Relaxed structures: amorphous SiO2/HfO2 with an oxide layer of 75% In and 25% Po

Each slab has the added oxide between SiO2 below and HfO2 above. Learned potentials melted, quenched and relaxed it. DFT then relaxed only its middle, for up to 12 steps.

A slab (Hf24In6O109Po2Si24), relaxed in r2SCAN:
165
Lattice="10.5 0 0 0 10.5 0 0 0 29" pbc="T T F"
O 4.016 4.548 5.249
O 9.2 5.596 5.321
O 5.059 8.904 5.329
O 1.372 5.433 5.368
O 3.246 7.139 5.428
O 6.581 5.103 5.455
O 7.426 7.683 5.494
O 5.934 2.507 5.612
O 7.062 10.428 5.567
O 8.515 2.015 5.716
O 2.529 9.743 5.707
Si 2.9 5.617 5.836
O 0.161 3.307 5.888
Si 5.436 4.038 5.92
Si 7.759 6.128 5.903
O 0.315 0.647 6.018
Si 0.003 4.905 6.042
Si 3.629 8.592 6
Si 6.535 8.962 5.995
Si 7.073 1.446 6.146
Si 9.963 1.967 6.418
Si 1.467 10.311 6.792
O 5.168 4.098 7.535
O 2.956 5.472 7.461
O 7.894 6.068 7.514
O 0.84 8.974 7.51
O 10.377 5.223 7.641
O 3.792 8.636 7.636
O 6.391 8.9 7.635
O 7.075 1.338 7.765
O 2.117 0.875 7.865
O 9.82 1.981 8.038
O 5.305 6.587 7.995
O 4.625 1.343 8.344
Si 4.356 5.309 8.26
Si 5.158 8.145 8.377
Si 9.157 5.873 8.493
Si 10.39 8.796 8.856
Si 3.142 1.374 8.977
O 9.685 7.341 9.008
O 9.325 10.033 8.951
Si 6.093 1.523 9.05
Si 9.776 1.069 9.342
O 2.706 2.793 9.518
O 8.832 4.793 9.75
O 6.212 3.013 9.793
O 4.15 5.392 9.823
O 4.914 8.4 9.935
O 3.087 0.23 10.159
O 6.409 0.437 10.196
O 0.626 0.904 10.174
O 8.788 1.984 10.236
O 0.784 8.927 10.263
Si 8.862 3.504 10.784
In 3.113 4.167 10.906
Si 1.664 10.312 10.864
Si 6.125 3.645 11.291
O 6.264 5.255 11.4
O 1.411 5.546 11.389
Si 4.313 8.454 11.434
O 7.135 7.88 11.474
O 2.725 8.577 11.565
O 10.138 3.602 11.745
O 7.638 3.324 11.937
O 4.75 3.085 11.97
In 1.069 7.469 11.959
Po 6.955 10.002 12.008
Si 6.331 6.669 12.195
O 4.934 9.795 12.168
O 4.76 7.143 12.282
O 1.755 0.309 12.389
Si 0.841 4.395 12.45
O 2.121 3.398 12.592
In 3.339 1.562 12.715
O 10.271 8.387 13.162
O 9.571 0.689 13.346
O 6.466 1.116 13.423
O 0.362 5.214 13.717
O 6.959 6.473 13.682
In 8.237 2.185 13.955
O 6.761 9.095 14.23
O 3.736 0.994 14.584
Po 10.141 9.743 14.613
Si 6.855 7.569 14.898
O 1.672 9.787 15.108
Hf 5.989 0.322 15.343
O 8.764 3.68 15.26
Hf 0.041 4.698 15.637
Si 2.972 0.089 15.715
O 7.913 1.013 15.747
O 5.617 7.193 15.82
O 8.242 7.666 15.793
O 1.187 3.174 15.867
O 4.322 9.732 16.097
O 5.461 2.008 16.197
O 0.793 6.454 16.338
O 2.465 0.847 17.092
In 8.188 2.669 17.142
O 6.582 9.629 17.387
In 4.841 8.018 17.509
O 10.097 9.303 17.515
O 10.024 4.118 17.597
O 6.534 4.152 17.584
Hf 8.22 8.277 17.706
Hf 1.226 2.562 17.806
O 3.115 3.567 17.848
Hf 0.989 7.735 17.805
O 2.793 8.624 17.812
Hf 5.04 2.734 17.911
O 9.862 1.58 17.965
O 9.57 6.98 18.535
O 6.931 1.798 18.633
O 4.463 6.229 18.586
O 6.879 7.138 18.58
O 4.515 1.088 18.982
O 1.474 6.3 19.114
Hf 2.937 10.275 19.064
Hf 6.335 0.033 19.212
Hf 10.17 0.03 19.194
Hf 3.042 5.04 19.224
Hf 6.423 5.317 19.168
Hf 10.078 5.204 19.253
O 1.427 1.129 19.351
O 8.261 9.58 19.548
O 1.189 3.837 19.637
O 4.743 9.174 19.64
O 4.851 3.975 19.739
O 8.246 4.406 19.704
O 1.144 9.135 19.686
O 2.997 5.168 21.329
O 6.5 5.169 21.328
O 9.998 5.168 21.327
O 2.996 10.42 21.34
O 6.499 10.419 21.338
O 9.996 10.419 21.343
O 2.998 2.639 21.527
O 6.495 2.64 21.528
O 9.996 2.641 21.529
O 2.997 7.894 21.532
O 6.496 7.893 21.532
O 9.997 7.893 21.533
Hf 1.247 3.754 21.81
Hf 4.747 3.753 21.812
Hf 8.246 3.755 21.81
Hf 1.247 9.007 21.825
Hf 4.748 9.006 21.823
Hf 8.247 9.007 21.823
Hf 2.997 1.17 22.922
Hf 6.496 1.168 22.922
Hf 9.995 1.172 22.924
Hf 2.997 6.415 22.915
Hf 6.496 6.416 22.915
Hf 9.996 6.414 22.915
O 1.247 2.316 23.339
O 4.745 2.314 23.343
O 8.245 2.316 23.34
O 1.246 5.12 23.285
O 4.748 5.119 23.285
O 8.249 5.12 23.285
O 1.247 7.56 23.344
O 4.745 7.56 23.345
O 8.245 7.56 23.343
O 1.248 10.374 23.3
O 4.751 10.372 23.297
O 8.245 10.373 23.299

A slab (Hf24In6O109Po2Si24), relaxed in r2SCAN:
165
Lattice="10.5 0 0 0 10.5 0 0 0 29" pbc="T T F"
O 4.233 2.712 5.131
O 6.726 3.791 5.062
O 1.91 1.123 5.521
O 9.252 4.657 5.558
Si 5.255 3.833 5.747
O 4.84 5.424 5.725
O 0.233 6.815 5.875
O 0.331 9.541 5.897
Si 3.357 1.663 6.048
Si 7.985 3.82 6.09
O 4.16 0.255 6.276
O 8.288 2.269 6.408
O 8.543 8.26 6.35
Si 10.364 5.351 6.513
Si 10.164 8.204 6.51
Si 1.011 0.326 6.622
O 1.026 4.237 6.656
O 6.202 9.382 6.749
O 4.175 7.852 6.881
Si 4.406 6.244 7.091
Si 4.647 9.438 7.129
O 10.489 1.35 7.328
O 2.946 2.609 7.329
O 5.408 3.419 7.343
Si 7.622 9.087 7.403
O 7.623 4.59 7.48
O 3.037 5.492 7.482
Si 8.918 1.454 7.646
Si 2.288 4.052 7.657
O 8.337 10.475 7.74
O 1.908 10.267 7.847
O 9.9 5.67 8.045
O 10.433 8.205 8.124
Si 6.268 4.406 8.333
O 5.475 5.844 8.3
O 4.267 9.809 8.67
O 7.386 8.302 8.788
O 8.599 2.178 9.044
Si 10.288 6.881 9.051
O 1.964 4.018 9.256
Si 2.727 10.171 9.271
O 1.206 6.51 9.723
O 6.669 3.799 9.811
O 2.682 1.031 10.197
O 9.216 7.087 10.224
Si 7.912 8.019 10.241
Si 7.788 2.671 10.32
O 2 9.088 10.255
Si 1.663 5.12 10.412
O 6.711 7.155 10.845
O 8.205 9.509 10.822
O 6.992 1.431 11.009
O 0.413 4.661 11.314
O 8.839 3.173 11.407
O 2.924 5.388 11.398
Si 7.132 10.444 11.575
O 5.671 9.667 11.68
Si 2.285 1.323 11.782
O 0.864 2.169 11.913
Si 1.618 8.918 11.871
Si 10.313 3.399 12.11
Po 6.251 5.832 12.292
O 0.096 8.59 12.285
O 2.659 7.805 12.428
O 2.037 10.376 12.515
O 3.51 1.992 12.597
Si 2.934 6.253 12.81
Si 6.084 9.127 13.182
O 7.443 10.155 13.186
O 4.502 6.188 13.321
O 6.653 7.62 13.374
O 7.662 5.129 13.545
O 9.94 3.773 13.636
O 2.039 5.672 13.97
In 9.667 8.325 14.12
In 4.155 1.074 14.302
O 5.102 9.594 14.348
Si 9.046 4.899 14.432
O 9.892 6.262 14.615
O 6.043 1.493 15.173
O 0.896 8.616 15.238
In 1.494 6.662 15.678
O 8.368 8.666 15.685
O 8.435 4.364 15.838
Po 5.385 6.682 15.798
O 2.939 1.064 15.887
In 6.672 10.072 15.93
O 4.855 4.631 16.026
O 3.56 7.604 15.973
In 1.095 0.003 16.057
O 9.876 1.085 16.103
In 6.442 3.285 16.103
O 5.917 8.341 16.896
O 2.113 5.836 17.449
O 7.577 6.365 17.616
O 7.689 2.842 17.707
O 10.118 6.532 17.659
O 2.455 9.934 17.714
O 7.735 10.217 17.695
O 5.035 2.848 17.825
O 2.474 2.984 17.795
Hf 8.798 8.19 17.77
O 10.287 9.732 17.84
O 5.009 10.295 17.788
Hf 9.157 1.268 17.948
O 10.212 3.097 17.925
O 4.806 6.405 17.905
Hf 3.932 8.469 17.927
Hf 8.914 4.727 18.018
Hf 3.575 1.271 18.054
Hf 3.66 4.595 18.129
O 2.329 8.017 19.234
Hf 1.043 6.403 19.254
Hf 6.367 6.485 19.307
Hf 6.377 2.885 19.404
Hf 1.118 2.975 19.35
O 7.541 8.253 19.371
Hf 1.103 9.78 19.363
Hf 6.408 10.076 19.356
O 2.217 1.154 19.526
O 7.494 4.69 19.482
O 10.255 1.147 19.699
O 7.528 1.236 19.657
O 2.275 4.717 19.661
O 10.181 4.81 19.735
O 5.014 8.292 19.704
O 4.939 1.239 19.814
O 4.974 4.679 19.758
O 10.279 8.125 19.79
O 0.873 2.96 21.442
O 6.123 2.963 21.441
O 0.871 6.45 21.443
O 6.122 6.453 21.443
O 0.869 9.951 21.439
O 6.119 9.956 21.438
O 3.595 2.953 21.642
O 8.844 2.954 21.636
O 3.593 6.451 21.643
O 8.843 6.453 21.639
O 3.591 9.949 21.636
O 8.842 9.954 21.63
Hf 4.705 1.201 21.923
Hf 9.957 1.204 21.922
Hf 4.71 4.703 21.93
Hf 9.96 4.704 21.926
Hf 4.705 8.2 21.925
Hf 9.956 8.203 21.922
Hf 2.121 2.95 23.029
Hf 7.371 2.952 23.026
Hf 2.119 6.448 23.031
Hf 7.371 6.453 23.028
Hf 2.118 9.947 23.026
Hf 7.37 9.953 23.022
O 0.823 1.204 23.396
O 3.263 1.195 23.449
O 6.074 1.206 23.395
O 8.515 1.201 23.447
O 0.826 4.703 23.404
O 6.077 4.706 23.405
O 8.518 4.701 23.449
O 0.822 8.2 23.398
O 6.075 8.207 23.397
O 8.515 8.206 23.448
O 3.269 4.699 23.455
O 3.264 8.2 23.453

A slab (Hf24In6O109Po2Si24), relaxed in r2SCAN:
165
Lattice="10.5 0 0 0 10.5 0 0 0 30" pbc="T T F"
O 2.177 1.953 5.431
O 4.917 3.121 5.692
O 10.025 1.533 5.848
O 7.594 2.522 5.945
O 1.139 9.95 5.95
O 7.888 10.375 6.077
Si 1.027 1.058 6.209
Si 3.613 2.255 6.203
O 4.228 0.771 6.377
Si 8.544 1.323 6.493
Si 6.32 3.353 6.529
O 6.665 4.953 6.537
O 7.317 7.693 6.475
O 0.892 7.412 6.689
O 9.104 5.886 6.81
O 3.289 8.769 6.828
O 0.946 4.78 7.031
Si 1.653 8.799 6.998
Si 7.544 6.204 7.117
Si 7.343 9.203 7.078
Si 0.102 6.146 7.339
Si 4.272 9.977 7.347
O 3.107 3.1 7.503
O 5.803 9.532 7.469
O 1.308 1.248 7.814
O 6.145 2.661 8.008
Si 2.081 4.221 8.039
O 8.712 1.345 8.138
O 3.034 5.487 8.394
O 8.376 9.32 8.358
O 1.35 9.315 8.539
O 3.615 0.023 8.732
O 7.179 6.339 8.696
Si 2.012 0.276 8.926
O 10.498 6.438 8.919
Si 8.544 0.18 9.262
O 5.243 4.537 9.333
Si 5.856 3.084 9.543
O 1.476 3.739 9.473
Si 4.082 5.576 9.622
O 4.814 7.01 9.773
Si 6.467 6.915 10.067
O 7.244 0.377 10.179
O 9.807 0.182 10.263
O 1.837 0.929 10.359
O 4.776 2.194 10.394
O 7.186 3.186 10.405
O 6.999 8.398 10.406
Si 10.122 6.116 10.472
O 9.061 4.899 10.668
Si 1.884 4.274 10.944
O 3.325 5.024 10.97
O 9.946 7.465 11.297
O 5.223 10.193 11.315
Si 8.307 3.686 11.43
O 0.855 5.44 11.375
O 6.593 6.03 11.382
Si 6.873 9.713 11.352
Si 9.564 0.798 11.746
Si 4.838 1.236 11.7
O 9.265 2.375 11.671
Si 1.872 1.427 11.887
O 1.828 3.051 11.996
O 8.303 10.379 12.327
O 3.357 1.008 12.403
O 0.529 0.707 12.539
O 5.945 1.691 12.775
O 7.766 4.049 12.929
O 6.476 8.866 12.861
Po 4.367 8.612 13.048
In 0.355 7.096 13.105
O 2.388 6.927 13.279
In 6.939 6.069 13.389
O 5.273 4.545 13.762
O 8.916 6.85 13.781
O 5.107 7.078 14.147
Hf 6.429 3.012 14.208
In 3.537 5.508 14.232
Po 7.528 10.309 14.585
O 9.368 9.532 14.741
O 1.942 1.489 14.791
O 4.307 9.523 14.78
O 8.183 1.813 14.873
O 4.654 2.19 15.107
O 0.818 8.165 15.242
In 0.676 0.026 15.43
Si 3.072 2.292 15.601
O 7.205 6.031 15.618
O 2.913 3.984 15.696
Hf 8.856 7.297 15.719
O 7.209 8.684 15.917
O 10.199 5.888 16.046
O 3.166 6.874 16.029
O 6.837 3.467 16.242
In 5.224 8.191 16.188
Si 1.893 7.865 16.427
O 10.274 3.173 16.607
Hf 8.589 2.297 16.906
O 9.952 0.586 16.96
O 6.861 0.794 17.017
O 2.157 9.376 17.028
O 3.253 1.59 17.097
In 5.325 2.235 17.204
Hf 6.829 5.203 17.502
Hf 3.226 5.182 17.617
O 5.179 6.688 17.649
Hf 10.311 4.828 17.674
O 8.386 6.723 17.736
O 1.438 6.892 17.679
O 4.93 4.174 17.879
O 5.014 9.354 18.042
O 8.407 4.056 18.113
O 1.689 4.268 18.234
O 8.443 9.343 18.506
Hf 3.254 0.083 18.662
Hf 6.73 10.344 18.84
Hf 10.07 0.063 18.871
O 8.507 1.443 18.978
O 1.452 0.929 19.103
O 5.001 1.269 19.077
Hf 4.958 7.489 19.488
Hf 8.473 7.511 19.521
O 6.736 5.873 19.63
O 3.31 5.965 19.599
Hf 1.479 7.418 19.609
O 3.12 8.618 19.581
O 10.445 8.63 19.631
O 10.256 5.922 19.656
O 6.641 8.479 19.902
O 10.271 3.177 20.539
O 3.244 3.152 20.573
O 6.725 3.158 20.581
O 3.296 0.595 20.78
O 6.795 0.604 20.793
O 10.133 0.687 20.85
Hf 1.496 2.143 20.946
Hf 4.989 2.175 21.019
Hf 8.495 2.209 21.003
O 1.483 6.604 21.402
O 4.985 6.603 21.396
O 8.497 6.6 21.401
Hf 3.255 5.069 21.599
Hf 6.76 5.067 21.599
Hf 10.255 5.066 21.6
O 1.504 4.081 22.097
O 5.005 4.083 22.096
O 8.504 4.077 22.106
O 1.488 9.174 22.078
O 4.993 9.176 22.067
O 8.488 9.17 22.081
Hf 3.235 10.275 22.616
Hf 6.736 10.275 22.627
Hf 10.234 10.273 22.626
O 1.494 1.111 22.781
O 4.992 1.111 22.783
O 8.495 1.107 22.799
Hf 1.491 7.506 23.207
Hf 4.992 7.511 23.202
Hf 8.494 7.503 23.209
O 3.244 6.256 23.34
O 6.745 6.258 23.337
O 10.245 6.252 23.346
O 3.247 8.697 23.919
O 6.734 8.696 23.927
O 10.24 8.693 23.927

A slab (Hf24In6O109Po2Si24), relaxed in r2SCAN:
165
Lattice="10.5 0 0 0 10.5 0 0 0 29" pbc="T T F"
O 7.251 0.693 5.19
O 0.292 7.362 5.221
O 4.544 0.043 5.274
O 1.915 9.595 5.346
O 9.718 9.804 5.306
O 3.735 7.748 5.415
O 0.119 4.393 5.638
O 5.562 2.706 5.664
Si 5.759 1.071 5.827
Si 0.486 8.895 5.79
Si 3.477 9.357 5.796
Si 8.717 0.44 5.922
O 9.642 1.796 5.92
O 4.323 5.068 5.92
Si 0.344 5.976 6.117
Si 3.5 6.407 6.377
Si 5.507 4.121 6.536
Si 10.071 3.192 6.633
O 1.92 6.02 6.595
O 6.832 5.11 6.667
O 9.479 6.137 7.047
O 5.866 0.78 7.423
O 8.721 3.647 7.397
O 0.529 8.757 7.424
O 3.595 9.379 7.424
O 8.28 10.356 7.393
Si 8.234 5.179 7.534
O 0.654 3.058 7.849
O 4.152 6.838 7.804
O 6.113 8.684 7.81
O 5.189 3.599 8.044
Si 6.819 10.139 8.077
Si 4.563 8.34 8.228
O 0.574 0.648 8.42
O 2.901 2.173 8.505
Si 0.458 9.596 8.797
Si 1.326 2.047 8.853
Si 4.206 2.925 9.128
O 8.164 5.486 9.149
O 4.292 8.729 9.717
O 1.623 8.906 9.739
O 9.634 9.44 9.736
O 6.847 10.283 9.685
O 4.883 1.728 9.98
O 3.814 4.05 10.231
O 1.059 2.53 10.369
Si 2.969 8.968 10.601
Si 8.485 5.155 10.728
O 9.274 3.719 10.885
O 3.08 10.477 11.136
Si 6.573 9.893 11.233
Si 4.233 1.091 11.321
Si 9.489 9.909 11.291
O 9.908 0.96 11.422
Si 10.32 2.568 11.446
O 7.018 5.08 11.398
O 9.256 6.374 11.535
O 6.016 8.397 11.494
Si 3.668 3.826 11.844
O 3.314 7.858 11.752
O 8.01 9.901 11.933
O 5.556 0.423 11.986
O 3.417 2.226 12.134
O 10.27 8.789 12.19
O 2.564 4.85 12.356
Si 4.843 7.898 12.482
O 5.076 3.917 12.654
Si 6.206 5.055 12.789
Si 9.784 7.326 12.77
O 5.257 6.398 12.943
O 0.133 2.836 12.988
O 0.547 6.596 13.475
O 4.561 8.785 13.751
Po 2.498 6.264 13.888
O 7.14 4.737 14.034
O 8.693 7.555 13.988
In 0.24 1.344 14.382
O 2.086 0.513 14.479
Po 4.234 1.41 15.072
O 2.349 4.738 15.084
O 10.101 9.97 15.225
In 8.13 5.809 15.37
O 6.771 9.936 15.429
Hf 8.378 8.981 15.589
In 5.091 8.628 15.699
O 2.914 7.618 15.909
In 1.731 9.536 15.94
O 10.203 2.46 16.031
O 6.773 7.257 16.004
O 5.87 2.061 16.179
In 0.776 4.237 16.215
O 9.988 5.909 16.157
O 3.832 10.269 16.162
O 3.158 2.452 16.36
O 8.696 8.385 17.493
O 1.155 8.282 17.711
O 1.272 0.411 17.78
O 8.327 0.469 17.8
O 8.274 3.013 17.847
O 4.769 8.356 17.795
Hf 6.641 1.701 17.943
O 1.35 5.685 17.9
O 4.614 5.744 17.859
O 1.204 3.028 17.989
O 8.21 5.774 17.995
Hf 3.014 7.098 18.015
Hf 9.935 1.867 18.107
Hf 10.047 6.931 18.138
In 6.457 6.977 18.113
Hf 2.872 1.704 18.211
O 4.75 0.847 18.285
O 6.243 3.293 19.192
Hf 8.157 4.346 19.407
Hf 1.213 9.6 19.433
Hf 8.331 9.646 19.387
Hf 4.825 9.7 19.434
O 3.164 3.272 19.456
Hf 1.265 4.402 19.509
Hf 4.717 4.584 19.489
O 2.999 8.516 19.497
O 6.625 8.56 19.483
O 9.948 3.264 19.661
O 10.002 8.431 19.669
O 10.049 0.532 19.817
O 10.067 5.762 19.846
O 2.858 0.491 19.923
O 6.649 0.527 19.867
O 6.47 5.728 19.95
O 2.954 5.819 19.904
O 1.257 4.62 21.558
O 4.756 4.619 21.556
O 8.253 4.621 21.559
O 1.258 9.871 21.555
O 4.755 9.867 21.557
O 8.254 9.87 21.554
O 8.255 1.897 21.75
O 1.255 7.146 21.749
O 1.257 1.897 21.751
O 4.755 1.894 21.751
O 4.755 7.143 21.751
O 8.255 7.145 21.75
Hf 3.005 0.78 22.042
Hf 6.505 0.78 22.041
Hf 10.005 0.783 22.038
Hf 3.004 6.029 22.039
Hf 6.504 6.029 22.042
Hf 10.004 6.031 22.042
Hf 1.257 3.366 23.142
Hf 4.756 3.365 23.14
Hf 8.255 3.365 23.141
Hf 1.256 8.616 23.138
Hf 4.756 8.613 23.14
Hf 8.255 8.616 23.137
O 3.006 4.657 23.512
O 6.503 4.657 23.514
O 10.005 4.659 23.514
O 3.005 9.906 23.514
O 6.506 9.907 23.513
O 10.004 9.909 23.507
O 3.005 2.216 23.568
O 6.506 2.216 23.567
O 10.005 2.218 23.566
O 3.004 7.465 23.564
O 6.505 7.466 23.567
O 10.005 7.469 23.566

A slab (Hf24In6O109Po2Si24), relaxed in r2SCAN:
165
Lattice="10.5 0 0 0 10.5 0 0 0 29" pbc="T T F"
O 6.674 5.241 5.284
O 9.338 4.465 5.424
O 5.724 2.921 5.528
O 8.583 6.984 5.513
O 5.652 0.36 5.657
O 3.814 4.537 5.739
O 0.932 2.723 5.8
O 0.122 8.522 5.755
O 7.84 9.416 5.752
Si 8.158 5.497 5.913
O 5.369 8.294 5.904
O 1.144 0.239 5.998
Si 5.435 4.437 5.982
O 3.397 1.702 6.091
O 3.029 6.829 6.12
Si 9.041 8.372 6.17
Si 5.002 1.686 6.274
Si 6.322 9.556 6.318
Si 0.051 3.935 6.378
Si 1.845 1.586 6.501
O 1.177 5.092 6.6
O 2.973 9.179 6.645
Si 1.333 9.261 6.602
Si 2.759 5.348 6.702
Si 4.019 7.942 6.736
O 5.596 4.886 7.545
O 8.157 5.403 7.541
O 5.412 1.902 7.819
O 9.838 3.473 7.773
O 8.956 8.503 7.791
O 6.14 9.698 7.935
O 1.737 1.59 8.12
O 4.577 7.365 8.172
O 0.969 8.95 8.159
O 3.217 5.222 8.284
Si 8.679 4.283 8.591
Si 4.744 5.787 8.598
Si 9.995 9.21 8.804
O 9.903 0.354 8.853
O 7.448 3.324 9.049
Si 6.177 2.298 9.194
Si 0.806 1.135 9.362
Si 5.99 9.922 9.527
O 6.643 0.889 9.85
O 9.252 4.995 9.906
O 4.385 9.995 9.869
O 5.002 2.966 10.103
O 5.239 5.784 10.104
O 1.828 0.311 10.34
O 0.347 2.383 10.273
O 10.032 8.648 10.331
O 6.766 8.758 10.293
O 0.854 6.463 10.502
O 2.385 8.428 10.72
Si 3.092 9.887 10.832
Si 10.214 5.477 11.094
Si 0.874 7.982 11.069
O 2.654 2.773 11.463
Si 4.258 2.931 11.537
In 7.68 7.538 11.515
Si 1.052 2.852 11.661
Si 5.193 5.739 11.729
O 0.579 4.386 11.889
O 9.293 6.343 12.118
O 4.493 4.374 12.241
O 6.761 5.747 12.157
O 4.944 1.793 12.42
O 4.413 6.975 12.414
O 3.568 10.123 12.37
O 0.708 8.113 12.668
O 0.506 2.043 12.924
O 8.656 3.308 13.28
Si 4.362 0.631 13.41
Po 2.526 6.642 13.444
O 7.655 8.23 13.454
Si 9.837 2.492 14
In 9.638 7.474 14.029
In 7.429 4.716 14.095
O 5.675 10.485 14.201
O 3.412 1.271 14.507
O 9.331 1.111 14.676
O 3.135 8.047 14.689
Po 5.933 7.997 14.665
O 2.869 5.104 14.783
O 5.764 5.909 14.825
O 6.206 3.253 15.03
O 0.037 3.451 15.113
O 0.925 6.613 15.086
O 8.525 6.14 15.2
O 10.249 8.868 15.37
In 6.44 1.317 15.652
In 4.559 4.287 15.662
Hf 1.068 4.792 16.066
Hf 1.707 8.51 16.153
Hf 9.748 0.103 16.327
O 6.992 8.201 16.293
O 1.293 10.487 16.29
O 2.629 3.288 16.447
In 3.085 0.992 16.509
O 7.985 1.047 16.947
O 3.458 9.207 17.104
O 5.034 1.421 17.167
Hf 8.414 6.899 17.154
O 9.83 5.335 17.347
O 4.644 4.754 17.702
O 9.242 8.735 17.698
O 10.286 1.43 17.892
O 1.681 5.188 17.993
O 1.416 7.885 18.048
Hf 2.945 3.685 18.425
O 7.181 6.04 18.391
O 2.778 1.616 18.515
Hf 8.316 1.635 18.888
O 6.763 3.066 18.961
Hf 3.264 8.643 19.033
Hf 5.223 1.392 19.236
O 6.879 0.431 19.334
Hf 0.022 4.903 19.257
Hf 5.878 4.858 19.253
Hf 10.438 8.672 19.305
Hf 0.988 1.325 19.495
O 1.605 9.886 19.547
O 1.397 3.368 19.693
O 9.751 6.786 19.741
O 4.007 6.931 19.727
O 9.569 0.023 19.826
O 4.363 3.326 19.836
O 9.334 3.318 19.751
O 4.227 10.231 19.795
O 0.228 1.572 21.438
O 5.477 1.563 21.434
O 0.222 5.08 21.435
O 5.471 5.066 21.429
O 0.23 8.586 21.446
O 5.478 8.562 21.437
O 2.947 1.57 21.63
O 8.197 1.57 21.634
O 2.942 5.069 21.622
O 8.194 5.076 21.628
O 2.948 8.572 21.633
O 8.2 8.575 21.641
Hf 4.058 3.32 21.911
Hf 9.307 3.325 21.915
Hf 4.062 6.819 21.912
Hf 9.312 6.824 21.925
Hf 4.063 10.32 21.917
Hf 9.316 10.325 21.929
Hf 1.474 1.573 23.023
Hf 6.723 1.568 23.022
Hf 1.474 5.073 23.018
Hf 6.72 5.069 23.017
Hf 1.48 8.575 23.028
Hf 6.725 8.567 23.025
O 0.174 3.332 23.389
O 2.617 3.324 23.44
O 5.423 3.32 23.387
O 7.865 3.321 23.44
O 0.181 6.829 23.398
O 2.624 6.819 23.439
O 5.427 6.812 23.39
O 7.87 6.817 23.449
O 0.179 10.332 23.409
O 2.623 10.325 23.446
O 5.428 10.316 23.395
O 7.869 10.321 23.451

A slab (Hf24In6O109Po2Si24), relaxed in r2SCAN:
165
Lattice="10.5 0 0 0 10.5 0 0 0 29" pbc="T T F"
O 9.456 5.36 5.145
O 4.896 7.964 5.141
O 6.75 5.894 5.167
O 4.37 0.25 5.441
O 0.571 7.324 5.441
O 1.628 4.806 5.527
O 2.514 9.02 5.543
O 4.18 5.397 5.599
Si 5.356 6.507 5.76
O 6.089 2.103 5.908
O 3.513 2.834 5.886
Si 0.357 5.767 5.88
Si 4.083 9.208 5.865
O 0.042 10.028 5.895
Si 8.049 5.33 5.972
Si 1.043 8.726 6.102
Si 3.06 4.377 6.2
Si 4.574 1.642 6.259
O 7.927 3.803 6.48
O 8.487 1.21 6.677
Si 7.349 2.369 6.888
Si 9.803 0.37 7.099
O 8.207 6.273 7.292
O 5.62 6.753 7.343
O 4.476 9.098 7.446
O 0.142 5.611 7.501
O 1.114 8.47 7.694
O 0.369 1.413 7.804
O 2.906 4.525 7.823
O 4.504 1.344 7.864
O 9.441 9.755 8.228
Si 4.758 7.742 8.28
O 6.78 2.412 8.425
Si 9.351 6.058 8.406
O 3.315 7.041 8.446
Si 0.017 8.71 8.852
Si 5.449 1.728 9.145
Si 2.911 5.591 9.083
O 9.59 7.438 9.168
Si 0.327 1.765 9.402
O 5.724 8.168 9.499
O 9.302 4.964 9.595
O 0.788 3.26 9.656
O 1.449 5.688 9.837
O 5.542 0.287 9.943
O 9.285 1.488 9.861
O 3.994 5.404 10.216
O 5.033 2.767 10.27
Si 0.275 4.654 10.271
O 0.73 8.982 10.259
Si 6.219 9.41 10.408
O 7.807 9.777 10.435
O 1.285 0.935 10.457
Si 8.566 0.593 11.003
In 5.501 4.517 11.141
Si 0.816 10.15 11.346
O 6.805 6.106 11.836
O 9.826 0.005 11.938
O 0.059 4.552 11.869
O 5.874 8.816 11.904
O 7.762 1.484 12.058
O 1.7 9.716 12.596
Si 6.294 7.415 12.663
O 4.616 4.24 13.004
In 9.699 5.733 13.274
O 4.917 6.93 13.421
O 9.797 7.74 13.431
O 3.166 1.281 13.624
Po 2.018 2.906 13.64
In 8.895 1.301 13.751
O 7.27 7.848 13.887
Po 3.262 9.669 13.866
O 0.22 2.185 13.961
Si 4.95 5.415 14.036
O 0.982 5.404 14.444
Si 8.721 8.298 14.494
O 2.346 7.825 14.618
O 8.619 9.943 14.716
O 8.967 4.704 14.961
O 6.207 5.118 14.979
O 3.597 5.475 15.016
O 7.345 1.876 15.065
Si 2.155 6.339 15.077
O 5.221 10.008 15.614
O 2.011 3.303 15.721
O 2.667 10.21 15.757
Hf 7.33 3.694 15.883
O 8.961 7.733 15.98
In 7.159 0.007 16.161
Hf 0.074 4.398 16.315
O 5.17 3.1 16.467
O 9.233 2.911 16.591
O 1.851 5.951 16.663
Si 4.005 10.044 16.676
Hf 3.565 4.16 16.763
O 3.887 8.618 17.507
O 9.923 5.71 17.725
O 7.23 9.012 17.701
O 4.223 0.654 17.85
O 7.151 3.696 17.933
O 4.141 5.864 17.929
O 7.307 1.113 18.039
Hf 8.944 7.613 17.973
O 0.082 0.625 18.134
O 7.271 6.358 18.132
In 2.221 7.371 18.211
O 0.371 8.269 18.224
O 0.591 3.537 18.255
In 5.612 7.566 18.309
Hf 9.436 2.17 18.471
Hf 5.583 2.366 18.464
O 3.588 3.334 18.57
Hf 0.079 4.993 19.582
Hf 7.36 4.963 19.61
O 8.942 8.985 19.616
Hf 0.398 9.899 19.605
Hf 7.308 10.162 19.61
O 2.301 8.843 19.725
Hf 3.739 10.232 19.73
O 9.025 3.715 19.837
Hf 4.014 4.922 19.762
O 5.517 9.076 19.758
O 5.684 3.741 19.945
O 2.04 5.857 19.87
O 8.934 1.008 20.15
O 5.519 1.088 20.1
O 5.537 6.257 20.138
O 9.044 6.284 20.09
O 2.069 0.844 20.16
O 0.288 5.074 21.771
O 3.795 5.075 21.773
O 7.289 5.071 21.775
O 0.288 10.324 21.771
O 3.798 10.324 21.772
O 7.289 10.322 21.775
O 0.287 2.347 21.964
O 3.79 2.349 21.965
O 7.287 2.347 21.971
O 0.29 7.598 21.963
O 3.792 7.599 21.967
O 7.29 7.597 21.969
Hf 2.04 1.235 22.255
Hf 5.539 1.231 22.26
Hf 9.037 1.232 22.258
Hf 2.041 6.484 22.255
Hf 5.541 6.482 22.259
Hf 9.039 6.483 22.256
Hf 0.289 3.818 23.353
Hf 3.79 3.818 23.355
Hf 7.289 3.818 23.358
Hf 0.291 9.068 23.353
Hf 3.793 9.068 23.355
Hf 7.292 9.067 23.358
O 2.039 5.111 23.725
O 5.539 5.108 23.732
O 9.038 5.11 23.729
O 2.041 10.361 23.723
O 5.54 10.358 23.734
O 9.04 10.36 23.73
O 2.038 2.671 23.779
O 5.537 2.668 23.785
O 9.04 2.67 23.782
O 2.041 7.921 23.78
O 5.541 7.917 23.784
O 9.043 7.92 23.781
